Relaxed structures: P4mm BaTiO3(100) on F-43m InP(100)

2 cells of BaTiO3(100) on 2 of InP(100), with [01-1] along [001]; the film is strained by +4.7% and +3.1% in the plane and −2.3% along its normal. The learned potential PET-MAD placed the film on the substrate, for up to three pairs of terminations. DFT then relaxed up to 6 Å on each side of the interface, with the rest of the substrate held and the rest of the film rigid, and the same atoms of each slab alone.

The interface (10 Ba, 16 In, 30 O, 16 P and 10 Ti atoms), relaxed in r2SCAN+rVV10:
82
Lattice="4.162 4.162 0 -4.162 4.162 0 0 0 56" pbc="T T F"
In -0.001 0.005 7.503
P 0.001 2.387 7.71
P 0.001 5.946 7.708
In -2.08 6.242 9.263
In 2.078 6.242 9.264
P -2.088 4.161 10.751
P 2.088 4.16 10.751
In 0 0 12.214
In 0 4.162 12.214
P 0 2.081 13.686
P 0 6.243 13.686
In -2.081 2.081 15.157
In 2.081 2.081 15.157
P -2.081 4.162 16.629
P 2.081 4.162 16.629
In 0 0 18.101
In 0 4.162 18.101
P 0 2.081 19.572
P 0 6.243 19.572
In -2.081 2.081 21.044
In 2.081 2.081 21.044
P -2.081 4.162 22.515
P 2.081 4.162 22.515
In 0 0 23.987
In 0 4.162 23.987
P 0.004 2.095 25.451
P -0.005 6.232 25.463
In -2.072 2.122 26.934
In 2.07 2.11 26.952
P -2.393 4.18 28.439
P 2.366 4.199 28.444
In -0.008 4.239 28.971
O -0.19 4.008 31.049
O 2.151 2.161 31.1
Ti 2.422 3.89 31.147
O 2.071 6.126 31.117
Ti -2.104 3.73 31.164
O 0.07 8.163 31.216
Ba 0.156 1.919 32.957
O -2.083 4.023 33.023
O 2.088 4.09 33.03
Ba 0.057 5.921 32.983
Ti -1.903 3.818 34.985
Ti 2.307 3.86 34.967
O -0.077 3.981 34.967
O -2.023 6.195 34.95
O 2.13 6.16 34.978
O -0.031 8.155 34.962
Ba 0.126 1.841 36.898
O -2.088 4.042 36.9
O 2.074 4.042 36.9
Ba 0.126 6.003 36.898
Ti -1.882 3.839 38.842
Ti 2.28 3.839 38.842
O -0.055 4.006 38.843
O -2.027 6.178 38.843
O 2.135 6.178 38.843
O -0.055 8.168 38.843
Ba 0.126 1.841 40.785
O -2.088 4.042 40.787
O 2.074 4.042 40.787
Ba 0.126 6.003 40.785
Ti -1.882 3.839 42.728
Ti 2.28 3.839 42.728
O -0.055 4.006 42.729
O -2.027 6.178 42.73
O 2.135 6.178 42.73
O -0.055 8.168 42.729
Ba 0.127 1.832 44.645
Ba 0.127 5.994 44.645
O -2.091 4.049 44.655
O 2.071 4.049 44.655
Ti -1.893 3.853 46.643
Ti 2.269 3.853 46.643
O -0.027 3.972 46.628
O -2.012 6.148 46.628
O 2.15 6.148 46.628
O -0.027 8.134 46.628
Ba 0.157 1.81 48.416
Ba 0.157 5.972 48.416
O -2.106 4.061 48.493
O 2.056 4.061 48.493

The strained slab of P4mm BaTiO3(100) alone (10 Ba, 30 O and 10 Ti atoms), relaxed in r2SCAN+rVV10:
50
Lattice="4.162 4.162 0 -4.162 4.162 0 0 0 30.72" pbc="T T F"
O 2.072 2.287 6.646
O -0.317 4.059 6.647
O 2.05 6.092 6.667
O 0.04 8.243 6.667
Ti -2.038 3.742 6.784
Ti 2.39 4.007 6.784
Ba 0.175 1.946 8.507
Ba 0.023 5.956 8.506
O -2.149 3.998 8.625
O 2.132 4.118 8.625
O -0.087 3.998 10.539
O -2.028 6.218 10.539
Ti -1.908 3.815 10.58
Ti 2.316 3.878 10.58
O 2.129 6.161 10.585
O -0.03 8.166 10.585
Ba 0.126 1.849 12.496
O -2.088 4.051 12.498
O 2.074 4.051 12.498
Ba 0.125 6.011 12.496
Ti -1.882 3.848 14.439
Ti 2.28 3.848 14.439
O -0.055 4.014 14.44
O -2.027 6.186 14.441
O 2.135 6.186 14.441
O -0.055 8.176 14.44
Ba 0.126 1.849 16.382
O -2.088 4.051 16.384
O 2.074 4.051 16.384
Ba 0.125 6.011 16.382
Ti -1.882 3.848 18.325
Ti 2.28 3.848 18.325
O -0.055 4.014 18.327
O -2.027 6.186 18.327
O 2.135 6.186 18.327
O -0.055 8.176 18.327
Ba 0.127 1.84 20.243
Ba 0.127 6.002 20.243
O -2.092 4.057 20.253
O 2.07 4.057 20.253
Ti -1.894 3.861 22.241
Ti 2.269 3.861 22.241
O -0.027 3.98 22.226
O -2.012 6.157 22.226
O 2.15 6.157 22.226
O -0.027 8.142 22.226
Ba 0.156 1.818 24.013
Ba 0.156 5.98 24.013
O -2.106 4.07 24.09
O 2.056 4.07 24.09

The interface (10 Ba, 16 In, 30 O, 16 P and 10 Ti atoms), relaxed in r2SCAN+rVV10:
82
Lattice="4.162 4.162 0 -4.162 4.162 0 0 0 56" pbc="T T F"
In -0.001 0.005 7.361
P 0.001 2.387 7.568
P 0.001 5.946 7.566
In -2.08 6.242 9.121
In 2.078 6.242 9.122
P -2.088 4.161 10.609
P 2.088 4.16 10.61
In 0 0 12.073
In 0 4.162 12.073
P 0 2.081 13.544
P 0 6.243 13.544
In -2.081 2.081 15.016
In 2.081 2.081 15.016
P -2.081 4.162 16.487
P 2.081 4.162 16.487
In 0 0 17.959
In 0 4.162 17.959
P 0 2.081 19.43
P 0 6.243 19.43
In -2.081 2.081 20.902
In 2.081 2.081 20.902
P -2.081 4.162 22.373
P 2.081 4.162 22.373
In 0 0 23.845
In 0 4.162 23.845
P 0 2.087 25.308
P 0.001 6.236 25.312
In -2.076 2.09 26.785
In 2.077 2.082 26.784
P -2.356 4.164 28.339
P 2.366 4.162 28.324
In 0.009 4.207 28.964
O -0.008 4.313 31.099
Ba -1.982 2.085 31.25
Ba -2.029 6.293 31.264
O -0.065 0.259 31.358
O 0.02 2.335 33.135
Ti -3.987 4.123 33.106
O -2.111 4.271 33.121
O 1.971 4.275 33.139
O 0.022 6.406 33.09
Ti 0.131 4.168 33.159
O -0.045 0.181 35.105
Ba -1.988 2.128 35.098
O -0.036 4.342 35.078
Ba -1.996 6.298 35.098
O 0.022 2.31 37.026
Ti -3.996 4.133 37.024
Ti 0.166 4.133 37.024
O -2.169 4.3 37.026
O 1.993 4.3 37.026
O 0.022 6.471 37.026
O -0.039 0.174 38.97
Ba -1.988 2.135 38.968
O -0.039 4.336 38.97
Ba -1.988 6.297 38.968
O 0.022 2.31 40.912
Ti -3.996 4.133 40.911
Ti 0.166 4.133 40.911
O -2.169 4.3 40.912
O 1.993 4.3 40.912
O 0.022 6.471 40.912
O -0.039 0.174 42.856
Ba -1.988 2.135 42.854
O -0.039 4.336 42.856
Ba -1.988 6.297 42.854
O 0.02 2.313 44.789
Ti -3.988 4.128 44.773
Ti 0.174 4.128 44.773
O -2.173 4.284 44.789
O 1.989 4.284 44.789
O 0.02 6.475 44.789
O -0.039 0.18 46.726
O -0.039 4.342 46.726
Ba -2.001 2.139 46.839
Ba -2.001 6.301 46.839
Ti -4.006 4.146 48.565
Ti 0.156 4.146 48.565
O -0.021 2.369 48.673
O -2.229 4.323 48.674
O 1.933 4.323 48.674
O -0.021 6.531 48.673

The strained slab of P4mm BaTiO3(100) alone (10 Ba, 30 O and 10 Ti atoms), relaxed in r2SCAN+rVV10:
50
Lattice="4.162 4.162 0 -4.162 4.162 0 0 0 30.72" pbc="T T F"
O -0.048 0.194 6.647
O -0.051 4.353 6.647
Ba -1.968 2.11 6.729
Ba -1.97 6.269 6.729
O 0.032 2.285 8.519
Ti -4.009 4.15 8.499
Ti 0.154 4.15 8.499
O -2.143 4.273 8.519
O 2.02 4.273 8.517
O 0.032 6.446 8.517
O -0.041 0.181 10.487
Ba -1.991 2.134 10.511
O -0.04 4.343 10.487
Ba -1.991 6.296 10.511
O 0.021 2.313 12.419
Ti -3.996 4.137 12.417
Ti 0.166 4.137 12.417
O -2.169 4.303 12.419
O 1.993 4.303 12.419
O 0.021 6.475 12.419
O -0.04 0.178 14.363
Ba -1.988 2.138 14.361
O -0.04 4.34 14.363
Ba -1.988 6.3 14.361
O 0.021 2.313 16.306
Ti -3.996 4.137 16.304
Ti 0.166 4.137 16.304
O -2.169 4.303 16.305
O 1.993 4.303 16.305
O 0.021 6.475 16.306
O -0.04 0.178 18.249
Ba -1.988 2.138 18.247
O -0.04 4.34 18.249
Ba -1.988 6.3 18.247
O 0.02 2.317 20.182
Ti -3.988 4.131 20.166
Ti 0.174 4.131 20.166
O -2.173 4.287 20.182
O 1.989 4.287 20.182
O 0.019 6.479 20.182
O -0.04 0.183 22.119
O -0.039 4.345 22.119
Ba -2.001 2.143 22.232
Ba -2.001 6.305 22.232
Ti -4.006 4.149 23.958
Ti 0.156 4.149 23.958
O -0.021 2.373 24.066
O -2.229 4.326 24.068
O 1.933 4.326 24.068
O -0.021 6.535 24.066

The interface (10 Ba, 16 In, 30 O, 16 P and 10 Ti atoms), relaxed in r2SCAN+rVV10:
82
Lattice="4.162 4.162 0 -4.162 4.162 0 0 0 56" pbc="T T F"
P 0.004 6.188 6.675
In -1.606 6.25 8.497
In 1.603 6.253 8.507
P -2.086 4.17 9.909
P 2.081 4.167 9.905
In -0.003 0.025 11.404
In -0.002 4.137 11.4
P 0 2.081 12.868
P 0 6.243 12.868
In -2.081 2.081 14.34
In 2.081 2.081 14.34
P -2.081 4.162 15.811
P 2.081 4.162 15.811
In 0 0 17.283
In 0 4.162 17.283
P 0 2.081 18.754
P 0 6.243 18.754
In -2.081 2.081 20.226
In 2.081 2.081 20.226
P -2.081 4.162 21.697
P 2.081 4.162 21.697
In 0 0 23.169
In 0 4.162 23.169
P 0 2.081 24.64
P 0 6.243 24.64
In -2.045 2.083 26.14
In 2.055 2.075 26.107
P 2.139 4.133 27.583
P -2.035 4.187 27.602
In 0.075 4.548 29.048
In 0.056 7.911 29.078
P 0.15 2.075 30.253
O -0.485 2.069 31.817
O 1.717 4.274 31.945
O -2.397 4.201 31.968
Ti -2.228 5.965 31.979
Ti 1.589 6.021 32.013
O -0.354 6.179 32.066
Ba -0.312 3.961 33.823
Ba 3.84 4.083 33.804
O 1.745 6.233 33.844
O 1.634 2.072 33.867
O -0.467 1.999 35.817
O -2.426 4.191 35.789
O 1.732 4.194 35.796
Ti -2.273 6.017 35.797
Ti 1.868 6.018 35.835
O -0.44 6.17 35.77
O 1.676 2.055 37.734
Ba -0.273 4.016 37.732
Ba 3.889 4.016 37.732
O 1.676 6.217 37.734
O -0.454 2.019 39.676
O -2.425 4.191 39.677
O 1.737 4.191 39.677
Ti -2.28 6.014 39.675
Ti 1.882 6.014 39.675
O -0.454 6.181 39.676
O 1.676 2.055 41.621
Ba -0.273 4.016 41.618
Ba 3.889 4.016 41.618
O 1.676 6.217 41.621
O -0.454 2.019 43.563
O -2.425 4.191 43.563
O 1.737 4.191 43.563
Ti -2.28 6.014 43.561
Ti 1.882 6.014 43.561
O -0.454 6.181 43.563
O 1.672 2.062 45.489
Ba -0.271 4.007 45.479
Ba 3.891 4.007 45.479
O 1.672 6.224 45.489
O -0.425 1.985 47.462
O -2.41 4.161 47.462
O 1.752 4.161 47.462
Ti -2.292 6.028 47.477
Ti 1.87 6.028 47.477
O -0.425 6.147 47.462
Ba -0.242 3.985 49.249
Ba 3.92 3.985 49.249
O 1.657 2.074 49.326
O 1.657 6.236 49.326
